Relaxed crystal structures

ZrSnS3 (Pnma), relaxed in PBE:
{"group": "Pnma", "cell": {"a": 9.583, "b": 3.751, "c": 14.179}, "sites": [["Zr", "4c", 0.1568, 0.25, 0.0477], ["Sn", "4c", 0.0583, 0.25, 0.6667], ["S", "4c", 0.0112, 0.25, 0.8942], ["S", "4c", 0.1785, 0.25, 0.493], ["S", "4c", 0.2637, 0.25, 0.2127]]}

LiZrCoSn (F-43m), relaxed in PBE:
{"group": "F-43m", "cell": {"a": 6.301}, "sites": [["Zr", "4a", 0, 0, 0], ["Sn", "4b", 0.5, 0.5, 0.5], ["Co", "4c", 0.25, 0.25, 0.25], ["Li", "4d", 0.75, 0.75, 0.75]]}

TiFe2 (Fd-3m), no spin, relaxed in PBE:
{"group": "Fd-3m", "origin": 2, "cell": {"a": 6.647}, "sites": [["Ti", "8a", 0.125, 0.125, 0.125], ["Fe", "16d", 0.5, 0.5, 0.5]]}

La2SnS (R-3m), relaxed in PBE:
{"group": "R-3m", "cell": {"a": 4.396, "c": 21.834}, "sites": [["S", "3a", 0, 0, 0], ["Sn", "3b", 0, 0, 0.5], ["La", "6c", 0, 0, 0.257]]}

LaSn (Fm-3m), relaxed in PBE:
{"group": "Fm-3m", "cell": {"a": 6.577}, "sites": [["La", "4a", 0, 0, 0], ["Sn", "4b", 0.5, 0.5, 0.5]]}

BaCaSn (Pnma), relaxed in PBE:
{"group": "Pnma", "cell": {"a": 8.898, "b": 5.322, "c": 9.742}, "sites": [["Ba", "4c", 0.0218, 0.25, 0.6812], ["Ca", "4c", 0.144, 0.25, 0.0712], ["Sn", "4c", 0.2754, 0.25, 0.3911]]}

TaCoSn (F-43m), relaxed in PBE:
{"group": "F-43m", "cell": {"a": 5.963}, "sites": [["Ta", "4a", 0, 0, 0], ["Sn", "4b", 0.5, 0.5, 0.5], ["Co", "4c", 0.25, 0.25, 0.25]]}
